Relaxed structures from a DFT study of these cases:
- W on Ga's site with added H near the interface of amorphous HfO2 on amorphous InGa3Zn2O8
- W on Ga's site near the interface of amorphous HfO2 on amorphous InGa3Zn2O8

They can include metastable forms and reference structures, such as a clean host or a free molecule. Learned potentials proposed many of the starting structures, and made any amorphous part.

A periodic cell (Ga29HHf40In10O160WZn20, charge +4), relaxed in r2SCAN:
261
Lattice="11 0 0 0 11 0 0 0 25.96" pbc="T T T"
Ga 0.917 4.825 0.194
O 0.652 1.28 0.316
Ga 1.859 9.3 0.491
O 4.324 10.942 0.637
O 4.571 5.703 0.704
O 0.649 7.945 0.787
Zn 4.8 1.845 0.943
O 10.311 5.781 0.95
O 3.494 8.412 0.879
In 9.765 2.39 1.037
O 7.724 9.91 1.342
Zn 7.303 0.797 1.724
O 1.874 5.449 1.698
O 7.233 5.818 1.709
Zn 7.132 7.906 1.743
In 9.815 9.776 1.816
O 1.045 10.295 1.874
Zn 5.763 4.516 2.029
Ga 4.553 9.703 2.045
Ga 1.422 1.237 2.065
O 3.182 1.96 2.136
O 6.233 2.55 2.124
O 0.633 2.974 2.343
Ga 0.537 6.718 2.276
O 9.104 7.734 2.29
O 9.371 0.811 2.433
In 3.499 6.707 2.396
O 8.924 3.639 2.512
Ga 8.954 5.511 2.49
Zn 2.678 3.776 2.655
O 5.271 7.998 2.802
O 5.801 10.978 2.981
O 1.729 7.788 3.188
O 4.301 4.824 3.333
O 3.381 10.077 3.423
Zn 4.077 0.935 3.613
Zn 7.584 2.79 3.566
O 10.628 5.714 3.557
Ga 1.552 9.612 3.643
Ga 0.242 3.997 3.86
O 1.182 0.655 3.994
O 10.316 9.563 4.028
O 8.225 5.941 4.28
In 10.089 0.741 4.429
In 9.043 7.867 4.419
Ga 6.751 10.538 4.465
O 1.973 4.184 4.557
Ga 5.466 7.751 4.634
O 7.098 8.769 4.702
O 3.525 6.829 4.822
O 8.03 0.854 4.922
O 10.283 2.861 4.958
O 6.679 3.402 5.101
Ga 3.557 4.969 5.098
O 3.724 1.706 5.283
Ga 7.234 5.063 5.495
O 5.88 6.276 5.638
O 1.701 9.362 5.554
In 1.937 0.938 5.95
O 5.91 0.11 6.018
Ga 2.786 7.991 6.009
Zn 5.115 2.69 6.052
O 4.594 8.605 6.326
O 9.755 7.768 6.398
Zn 10.966 9.259 6.414
O 10.759 0.226 6.495
Ga 7.461 1.037 6.723
Ga 10.575 3.156 6.721
O 4.153 4.326 6.766
O 10.684 4.944 7.111
Ga 4.729 10.29 7.104
O 1.177 2.433 7.234
O 7.965 5.096 7.253
Zn 5.711 7.179 7.277
Ga 9.351 6.295 7.365
O 9.151 2.2 7.524
O 3.026 10.859 7.484
O 6.327 2.244 7.578
O 2.118 7.319 7.608
O 8.229 10.67 7.811
Zn 1.082 5.699 8.045
Ga 9.9 0.469 8.151
O 7.235 7.626 8.313
O 0.369 9.658 8.507
In 7.812 3.447 8.629
Ga 4.536 4.425 8.593
O 4.645 6.371 8.733
O 5.624 10.328 8.732
Zn 2.027 2.375 8.863
Ga 7.344 9.38 8.887
Ga 2.141 10.12 8.931
O 10.174 6.671 9.059
Zn 5.474 1.363 9.215
O 3.928 2.785 9.238
Ga 3.051 7.167 9.247
O 6.173 4.5 9.645
O 2.195 5.554 9.618
Ga 10.514 8.455 9.587
O 3.352 8.922 9.733
O 2.065 0.567 10.013
O 9.884 0.837 9.965
O 7.192 1.9 10.026
In 6.385 6.608 10.078
O 8.914 9.151 10.084
O 8.864 4.043 10.473
O 1.224 2.912 10.563
Ga 9.545 5.758 10.605
O 6.365 8.798 10.619
Ga 4.779 9.833 10.73
O 0.898 8.012 10.791
O 4.869 0.657 11.002
Ga 8.329 0.859 11.001
Zn 0.512 0.959 11.043
Ga 1.645 4.596 11.157
O 8.152 6.745 11.193
In 3.302 1.985 11.309
Zn 6.857 3.4 11.357
O 10.998 5.346 11.648
O 4.765 6.595 11.565
Ga 7.959 8.636 11.703
O 3.299 4.055 11.809
H 4.588 7.466 11.981
O 8.075 10.501 12.218
In 9.793 3.29 12.327
O 0.246 9.941 12.45
O 7.96 2.05 12.506
O 4.299 9.285 12.483
Ga 4.522 5.08 12.63
W 0.878 8.266 12.628
O 10.64 1.451 12.674
O 6.011 4.061 12.905
O 2.026 6.685 12.924
O 2.484 1.074 12.984
O 0.927 3.735 13.349
O 10.429 7.487 13.27
Zn 9.734 10.828 13.334
O 7.475 8.142 13.394
Zn 3.232 10.416 13.645
O 9.325 4.717 13.72
Zn 5.806 8.998 13.672
Hf 0.261 5.538 13.882
Hf 7.002 1.199 14.17
O 1.905 8.786 14.188
Hf 1.167 1.933 14.255
O 4.335 5.407 14.441
Zn 8.17 6.867 14.633
O 5.197 2.023 14.849
Hf 3.175 7.087 14.82
O 8.538 0.11 14.871
Hf 5.82 4.034 15.114
O 4.903 8.064 15.108
O 5.952 10.572 15.12
O 0.403 0.152 15.219
O 10.305 2.493 15.2
O 7.604 2.771 15.202
O 1.679 5.758 15.328
O 7.277 5.379 15.588
O 10.162 5.923 15.639
O 3.064 10.674 15.552
O 2.321 2.592 15.688
Hf 9.152 4.125 15.802
Hf 9.748 0.872 16.22
O 7.938 7.961 16.235
Hf 1.349 9.654 16.35
Hf 4.539 0.768 16.377
O 2.587 7.801 16.645
Hf 6.181 8.933 16.573
O 10.944 8.128 16.723
O 5.43 4.085 17.049
O 0.07 4.017 17.091
Hf 0.731 6.266 17.092
Hf 1.916 3.156 17.508
O 10.345 10.407 17.521
O 6.081 1.289 17.626
O 8.448 4.374 17.653
O 5.473 7.374 17.689
O 4.836 9.987 17.724
Hf 6.858 5.764 17.823
Hf 9.165 8.539 17.799
O 3.576 1.91 17.942
O 9.411 1.852 17.931
O 7.551 9.844 17.934
O 2.29 5.081 18.02
O 2.19 10.109 18.013
O 1.021 1.673 18.547
Hf 3.613 8.213 18.489
O 8.258 6.927 18.713
Hf 5.39 2.935 18.815
Hf 10.036 3.689 18.902
O 10.756 5.819 18.869
O 1.647 7.636 19.057
Hf 6.58 0.125 19.34
Hf 10.218 0.47 19.309
Hf 2.783 0.506 19.436
O 6.091 4.886 19.41
O 10.142 8.52 19.593
O 3.832 6.59 19.738
O 7.03 2.2 19.819
O 4.757 1.006 20.02
Hf 1.809 5.739 19.964
O 0.86 3.891 20.121
O 3.415 9.526 20.11
O 8.854 4.579 20.219
O 8.491 10.904 20.199
O 0.871 10.833 20.293
O 4.26 3.49 20.413
O 9.944 2.16 20.469
Hf 9.489 6.527 20.466
Hf 0.939 8.822 20.637
O 6.252 9.816 20.949
O 2.452 1.687 21.121
Hf 4.775 5.374 21.186
O 0.424 6.797 21.297
O 8.119 7.714 21.344
Hf 7.705 3.31 21.372
Hf 0.643 2.376 21.535
O 2.683 5.58 21.763
Hf 4.47 9.066 21.882
Hf 8.193 9.655 21.858
Hf 4.298 2.06 22.025
O 6.672 4.922 21.98
O 5.375 7.205 22.035
O 10.351 9.484 21.987
O 2.36 8.427 22.13
O 9.166 5.668 22.431
O 6.308 2.156 22.506
O 4.282 10.992 22.507
O 4.306 4 22.892
O 8.771 2.827 22.998
Hf 7.299 6.68 22.955
O 0.539 3.548 23.099
Hf 1.689 6.761 23.113
O 0.496 0.97 23.186
O 7.299 8.707 23.518
O 8.758 10.776 23.534
Hf 10.761 10.184 23.804
Hf 9.681 4.428 23.936
O 3.228 1.736 24.014
O 0.375 8.204 23.976
O 4.339 8.931 24.004
Hf 7.164 2.174 24.428
O 3.165 6.353 24.402
O 0.368 5.79 24.527
O 5.864 5.948 24.458
Hf 3.969 10.869 24.538
Hf 1.317 2.196 24.642
O 6.11 0.297 24.671
O 8.572 6.459 24.709
Hf 4.194 4.466 24.797
O 1.947 10.272 24.906
O 8.101 3.866 25.154
Hf 7.554 9.971 25.173
Hf 4.703 7.448 25.328
O 5.475 2.983 25.396
Hf 10.243 7.35 25.41
O 10.74 3.471 25.506
O 2.384 3.816 25.478
O 9.674 9.399 25.545
Zn 7.238 5.445 25.807
O 8.239 1.197 25.889
O 6.352 8.367 25.946

A periodic cell (Ga29HHf40In10O160WZn20, charge +2), relaxed in r2SCAN:
261
Lattice="11 0 0 0 11 0 0 0 25.96" pbc="T T T"
O 6.297 8.382 0.012
Ga 0.853 4.912 0.175
O 0.61 1.416 0.464
Ga 1.81 9.374 0.551
O 4.346 10.947 0.647
O 4.522 5.739 0.763
O 0.513 8.089 0.84
Zn 4.83 1.848 0.932
O 3.436 8.454 0.919
O 10.262 5.855 0.965
In 9.696 2.441 1.058
O 7.702 9.948 1.348
Zn 7.299 0.838 1.75
O 1.825 5.597 1.651
O 7.204 5.842 1.721
Zn 7.102 7.945 1.776
In 9.793 9.807 1.849
O 1.03 10.374 1.942
Zn 5.713 4.558 2.029
O 3.199 1.972 2.09
Ga 4.534 9.761 2.094
Ga 1.419 1.312 2.171
O 6.201 2.611 2.162
Zn 2.686 3.849 2.268
Ga 0.467 6.813 2.291
In 3.462 6.797 2.444
O 9.062 7.781 2.356
O 9.372 0.86 2.458
O 8.883 3.669 2.544
Ga 8.917 5.543 2.546
O 0.81 3.139 2.552
O 5.276 8.072 2.84
O 5.789 0.047 2.986
O 1.68 7.864 3.212
O 4.132 4.758 3.297
O 3.366 10.188 3.467
Zn 7.515 2.874 3.642
O 10.6 5.779 3.582
Zn 4.106 1.055 3.654
Ga 1.534 9.69 3.706
Ga 0.347 4.147 4.045
O 1.162 0.732 4.055
O 10.258 9.646 4.064
O 8.16 6.011 4.299
In 10.055 0.814 4.484
In 9.03 7.917 4.493
Ga 6.718 10.6 4.482
O 3.601 6.879 4.716
Ga 5.478 7.798 4.703
O 7.087 8.844 4.756
O 7.966 0.977 4.894
O 10.311 2.951 5.028
Ga 3.603 5 5.08
O 3.646 2.069 5.176
O 6.638 3.533 5.191
O 1.784 4.641 5.154
Ga 7.279 5.172 5.636
O 1.656 9.349 5.577
O 5.854 6.317 5.741
Ga 2.741 7.957 5.942
O 5.786 0.22 5.96
In 1.937 1.19 5.962
Zn 5.041 2.85 6.194
O 4.532 8.634 6.298
O 10.794 0.335 6.529
O 9.738 7.81 6.455
Zn 10.958 9.305 6.5
Ga 7.372 1.137 6.696
Ga 10.451 3.244 6.823
O 3.967 4.463 6.886
Ga 4.683 10.3 7.095
Zn 1.708 5.074 7.162
O 1.161 2.63 7.282
O 10.773 4.954 7.34
O 8.104 5.175 7.32
O 3.002 0.014 7.386
O 2.08 7.076 7.402
Zn 5.427 7.127 7.415
Ga 9.578 6.338 7.522
O 6.26 2.281 7.617
O 9.041 2.263 7.556
O 8.228 10.695 7.596
Ga 9.819 0.546 8.123
O 6.969 7.669 8.407
O 0.313 9.659 8.516
O 5.682 10.351 8.641
In 7.671 3.549 8.692
Ga 7.311 9.427 8.665
Ga 2.101 10.174 8.786
Ga 4.228 4.484 8.853
O 4.447 6.461 8.943
Zn 1.849 2.313 8.984
O 3.831 2.644 9.238
O 10.076 6.914 9.242
Ga 2.686 7.112 9.193
Zn 5.458 1.304 9.267
O 2.324 5.133 9.275
O 3.379 8.954 9.296
O 6.022 4.531 9.634
Ga 10.364 8.679 9.797
O 9.85 0.857 9.944
O 2.018 0.545 9.988
O 8.595 9.367 10.023
O 7.152 1.891 10.081
In 6.229 6.633 10.202
O 8.83 4.106 10.487
O 0.905 2.862 10.618
O 1.508 7.614 10.624
Ga 9.528 5.824 10.682
Ga 4.458 9.632 10.733
Ga 1.644 4.522 10.917
Zn 0.44 0.414 11.025
O 4.814 0.417 10.96
Ga 8.299 0.791 11.003
O 6.038 8.729 11.079
O 8.111 6.84 11.188
In 3.366 1.844 11.288
O 10.945 9.423 11.406
Zn 7.119 3.393 11.496
O 3.298 3.962 11.603
O 0.081 5.303 11.577
Ga 7.841 8.705 11.74
O 4.994 6.526 11.909
In 10.191 3.064 12.066
O 3.174 9.159 12.119
O 8.066 10.52 12.34
W 1.406 8.223 12.413
O 8.256 2.019 12.488
Ga 4.462 4.948 12.558
O 10.919 1.116 12.747
O 5.99 3.955 12.848
O 2.845 0.947 13.05
O 2.27 6.521 13.006
O 10.891 7.471 13.13
H 0.974 9.744 13.145
Zn 5.795 7.662 13.216
Zn 10.099 10.344 13.231
O 1.17 3.615 13.295
O 7.652 8.057 13.487
O 9.67 4.326 13.676
Hf 0.399 5.488 13.779
Zn 3.37 10.17 13.761
Hf 1.429 1.831 14.149
Hf 7.415 0.81 14.165
O 4.348 5.212 14.439
O 2.058 8.53 14.41
O 5.687 2.013 14.714
Zn 8.488 6.847 14.711
O 8.972 10.675 14.805
Hf 3.236 6.901 14.918
O 4.933 8.041 14.872
Hf 5.886 4.02 14.965
O 0.675 0.052 15.238
O 7.496 5.111 15.303
O 6.128 10.616 15.265
O 8.367 2.145 15.351
O 1.7 5.546 15.393
O 2.854 2.35 15.536
O 10.176 5.947 15.473
O 0.015 2.477 15.55
O 3.378 10.506 15.625
Hf 9.339 3.99 15.752
Hf 9.935 0.863 16.139
Hf 4.572 1.03 16.128
Hf 1.473 9.511 16.277
O 7.828 7.695 16.355
Hf 6.163 8.903 16.479
O 2.627 7.621 16.744
O 10.95 8.099 16.73
O 5.559 4.008 16.952
O 0.014 4.183 17.124
Hf 0.726 6.236 17.085
Hf 1.84 3.084 17.173
O 5.383 7.208 17.483
O 10.284 10.396 17.521
O 5.936 1.238 17.603
O 8.493 4.398 17.567
Hf 6.891 5.749 17.761
Hf 9.149 8.517 17.785
O 7.572 9.813 17.813
O 9.481 1.867 17.898
O 3.532 2.003 17.916
O 5.029 9.716 18.027
O 2.264 10.084 17.961
O 2.235 4.888 18.062
O 1.048 1.776 18.446
Hf 3.665 8.149 18.503
Hf 5.33 2.936 18.761
O 8.22 6.92 18.779
Hf 10.025 3.701 18.905
O 10.752 5.842 18.907
O 1.644 7.592 19.078
Hf 6.415 10.991 19.224
Hf 10.075 0.451 19.271
Hf 2.696 0.565 19.336
O 6.066 4.894 19.352
O 10.124 8.511 19.578
O 3.836 6.54 19.722
O 6.942 2.169 19.772
O 4.65 0.974 20
Hf 1.769 5.686 19.955
O 8.362 10.841 20.126
O 8.807 4.576 20.21
O 3.266 9.497 20.161
O 0.793 10.863 20.193
O 0.704 3.94 20.301
O 4.26 3.488 20.422
O 9.872 2.128 20.466
Hf 9.464 6.54 20.471
Hf 0.963 8.842 20.58
O 6.154 9.793 20.955
O 2.367 1.699 21.12
Hf 4.754 5.37 21.169
Hf 7.635 3.285 21.301
O 0.401 6.835 21.313
O 8.084 7.732 21.367
Hf 0.557 2.351 21.564
O 2.658 5.612 21.763
Hf 8.096 9.677 21.834
Hf 4.384 9.087 21.89
Hf 4.234 2.051 21.983
O 6.644 4.931 21.962
O 5.309 7.213 22.049
O 10.281 9.538 21.955
O 2.291 8.473 22.19
O 4.22 0.009 22.533
O 6.25 2.165 22.494
O 9.132 5.699 22.451
O 8.73 2.833 22.948
O 4.249 3.995 22.893
Hf 7.238 6.7 22.952
Hf 1.64 6.794 23.094
O 0.508 3.523 23.167
O 0.428 0.983 23.264
O 7.203 8.734 23.516
O 8.66 10.809 23.515
Hf 10.655 10.196 23.769
Hf 9.654 4.415 23.892
O 0.329 8.246 23.992
O 4.266 8.953 24.042
O 3.175 1.771 24.054
Hf 7.128 2.196 24.394
O 3.108 6.357 24.425
O 0.308 5.831 24.52
O 5.796 5.956 24.485
Hf 3.925 10.899 24.562
O 6.071 0.337 24.674
Hf 1.279 2.204 24.707
O 8.492 6.555 24.721
Hf 4.153 4.481 24.776
O 1.905 10.371 24.987
O 8.053 3.914 25.091
Hf 7.486 9.976 25.173
O 5.453 3.019 25.397
Hf 10.178 7.394 25.405
Hf 4.637 7.468 25.357
O 10.683 3.532 25.55
O 9.585 9.434 25.517
O 2.349 3.842 25.575
Zn 7.216 5.48 25.814
O 8.194 1.265 25.906

A periodic cell (Ga29HHf40In10O160WZn20, charge +1, net moment 1 μB), relaxed in r2SCAN:
261
Lattice="11 0 0 0 11 0 0 0 25.96" pbc="T T T"
O 6.348 8.346 0.002
Ga 0.918 4.812 0.198
O 0.677 1.296 0.348
Ga 1.85 9.321 0.535
O 4.555 5.71 0.741
O 4.287 10.959 0.652
O 0.592 8.001 0.812
O 10.312 5.793 0.947
O 3.487 8.425 0.907
Zn 4.795 1.854 0.985
In 9.771 2.418 1.079
O 7.724 9.929 1.33
Zn 7.314 0.824 1.711
O 1.867 5.468 1.694
O 7.209 5.83 1.713
Zn 7.109 7.934 1.79
In 9.816 9.782 1.819
O 1.066 10.327 1.917
Ga 1.429 1.257 2.106
O 6.246 2.589 2.134
Zn 5.732 4.544 2.078
Ga 4.514 9.74 2.085
O 3.182 1.992 2.174
Ga 0.536 6.737 2.273
O 9.066 7.743 2.327
O 9.376 0.832 2.446
O 0.618 3 2.362
Ga 8.921 5.577 2.53
In 3.492 6.731 2.459
O 8.928 3.69 2.555
Zn 2.663 3.801 2.71
O 5.246 8.042 2.863
O 5.778 0.022 2.953
O 1.731 7.824 3.162
O 4.265 4.869 3.39
O 3.364 10.125 3.483
Zn 7.575 2.825 3.616
O 10.61 5.764 3.563
Zn 4.066 0.972 3.699
Ga 1.52 9.633 3.718
Ga 0.181 4.03 3.866
O 1.18 0.715 4.039
O 10.317 9.61 3.974
O 8.186 6.024 4.291
Ga 6.745 10.61 4.439
In 10.082 0.769 4.474
In 9.072 7.923 4.481
O 1.91 4.23 4.569
Ga 5.458 7.851 4.713
O 7.108 8.852 4.694
O 7.995 0.969 4.868
O 3.456 6.862 4.891
O 10.266 2.924 5.016
O 6.627 3.517 5.101
Ga 3.47 5.02 5.167
O 3.671 1.938 5.255
Ga 7.211 5.163 5.537
O 1.624 9.31 5.59
O 5.866 6.384 5.706
O 5.83 0.222 5.923
In 1.889 1.197 5.989
Zn 5.056 2.872 6.128
Ga 2.751 8.007 6.118
O 4.569 8.659 6.346
O 10.787 0.297 6.512
O 9.72 7.885 6.458
Ga 7.404 1.131 6.687
Zn 0.009 9.297 6.663
Ga 10.463 3.367 6.784
O 4.071 4.482 6.859
Ga 4.706 10.369 7.072
O 1.072 2.614 7.297
O 10.476 5.114 7.286
O 7.883 5.195 7.285
Zn 5.598 7.16 7.412
O 3.004 10.996 7.407
O 9.062 2.305 7.502
O 6.27 2.31 7.557
Ga 9.05 6.63 7.621
O 2.026 7.433 7.716
O 8.229 10.74 7.655
Ga 9.839 0.588 8.116
Zn 0.894 5.893 8.171
O 7.317 7.632 8.215
In 7.707 3.574 8.632
O 0.378 9.822 8.645
O 5.707 10.417 8.607
Ga 4.253 4.624 8.765
Ga 7.337 9.424 8.782
O 4.506 6.578 8.914
Ga 2.178 10.292 8.921
Zn 1.884 2.579 8.963
Zn 5.461 1.438 9.174
O 10.177 6.923 9.184
O 3.819 2.856 9.251
Ga 2.804 7.352 9.468
O 6.042 4.58 9.64
O 2.268 5.445 9.556
O 3.456 9.129 9.581
O 9.842 0.944 9.931
Ga 10.57 8.73 9.95
O 2.096 0.758 9.999
O 7.169 1.999 10.002
O 8.778 9.363 9.966
In 6.271 6.627 10.237
O 8.835 4.152 10.469
O 6.334 8.792 10.54
O 0.871 3.053 10.589
Ga 9.563 5.855 10.643
O 1.321 7.95 10.655
Ga 4.791 9.835 10.757
O 4.943 0.668 10.913
Ga 8.274 0.891 10.946
Zn 0.5 0.973 10.958
O 8.153 6.849 11.136
Ga 1.647 4.634 11.197
In 3.434 1.984 11.319
Zn 7.04 3.483 11.403
O 0.036 5.473 11.658
Ga 7.985 8.729 11.651
O 3.31 4.035 11.762
O 10.485 9.223 11.812
O 5.042 6.598 11.928
In 10.017 3.205 12.182
O 7.83 10.611 12.207
O 8.163 2.087 12.449
H 1.63 9.864 12.399
O 4.345 9.351 12.469
Ga 4.571 5.012 12.632
W 1.095 8.22 12.615
O 10.767 1.189 12.679
O 5.998 3.874 12.902
O 2.645 1.127 13.005
O 2.133 6.511 12.986
Zn 9.785 10.537 13.091
Zn 5.613 8.066 13.185
O 0.948 3.658 13.258
O 7.539 8.133 13.36
O 10.652 7.455 13.498
Zn 3.243 10.347 13.607
O 9.411 4.593 13.667
Hf 0.281 5.531 13.889
Hf 7.11 0.978 14.045
Hf 1.232 1.876 14.204
O 2.031 8.596 14.326
O 4.369 5.188 14.49
Zn 8.316 6.82 14.543
O 8.707 10.943 14.714
O 5.28 1.877 14.761
Hf 3.223 6.882 14.846
O 4.964 7.919 15.019
O 7.699 2.562 15.15
Hf 5.898 3.859 15.053
O 0.531 0.076 15.243
O 10.395 2.41 15.175
O 6.119 10.558 15.27
O 1.698 5.596 15.375
O 7.342 5.247 15.495
O 3.169 10.593 15.534
O 2.377 2.546 15.648
Hf 9.177 4.003 15.726
O 10.169 5.823 15.663
Hf 9.816 0.76 16.119
O 7.975 7.804 16.212
Hf 4.666 0.668 16.305
Hf 1.458 9.519 16.262
Hf 6.226 8.819 16.425
O 2.664 7.64 16.688
O 0.005 8.038 16.735
O 5.517 3.966 17.02
O 0.109 3.927 17.099
Hf 0.75 6.168 17.082
Hf 1.962 3.069 17.461
O 10.318 10.311 17.49
O 6.126 1.224 17.648
O 8.488 4.28 17.614
O 5.504 7.256 17.628
O 4.934 9.857 17.725
Hf 6.885 5.666 17.752
Hf 9.187 8.438 17.764
O 3.62 1.833 17.919
O 9.469 1.764 17.863
O 7.58 9.717 17.893
O 2.262 10 17.968
O 2.32 4.972 18.051
O 1.072 1.596 18.533
Hf 3.686 8.135 18.457
O 8.278 6.825 18.704
Hf 5.415 2.851 18.794
Hf 10.046 3.605 18.86
O 10.786 5.736 18.878
O 1.69 7.56 19.083
Hf 10.225 0.39 19.239
Hf 6.581 0 19.269
Hf 2.798 0.427 19.379
O 6.125 4.807 19.381
O 10.156 8.421 19.581
O 3.874 6.508 19.721
O 7.042 2.114 19.83
O 4.764 0.927 20.009
Hf 1.825 5.663 19.958
O 3.442 9.455 20.109
O 8.497 10.809 20.146
O 0.856 3.829 20.164
O 8.883 4.498 20.22
O 0.879 10.746 20.241
O 9.959 2.068 20.432
O 4.282 3.426 20.41
Hf 9.495 6.459 20.443
Hf 0.957 8.748 20.601
O 6.254 9.744 20.938
O 2.454 1.6 21.108
Hf 4.796 5.317 21.153
Hf 7.7 3.254 21.345
O 0.429 6.734 21.306
O 8.13 7.661 21.343
Hf 0.645 2.3 21.508
O 2.706 5.543 21.763
Hf 8.192 9.608 21.83
Hf 4.477 9.023 21.878
Hf 4.299 1.997 21.998
O 6.681 4.88 21.971
O 5.373 7.155 22.032
O 10.346 9.439 21.973
O 2.363 8.39 22.133
O 9.161 5.63 22.44
O 6.303 2.115 22.516
O 4.304 10.945 22.522
O 4.306 3.945 22.892
Hf 7.288 6.646 22.95
O 8.774 2.774 22.977
O 0.529 3.482 23.091
Hf 1.696 6.728 23.098
O 0.493 0.922 23.2
O 7.263 8.682 23.499
O 8.743 10.735 23.514
Hf 10.746 10.142 23.782
Hf 9.697 4.371 23.899
O 3.217 1.692 24.008
O 0.388 8.175 23.975
O 4.33 8.896 24.024
Hf 7.154 2.164 24.428
O 3.163 6.328 24.412
O 0.366 5.76 24.517
O 5.849 5.925 24.473
Hf 1.317 2.164 24.645
Hf 3.963 10.836 24.551
O 6.112 0.277 24.702
O 8.548 6.502 24.712
Hf 4.197 4.446 24.779
O 1.942 10.255 24.926
O 8.081 3.886 25.094
Hf 7.547 9.931 25.158
O 5.466 2.965 25.404
Hf 10.244 7.325 25.399
Hf 4.688 7.423 25.366
O 10.73 3.462 25.516
O 2.38 3.799 25.466
O 9.658 9.381 25.528
Zn 7.25 5.452 25.817
O 8.256 1.232 25.89
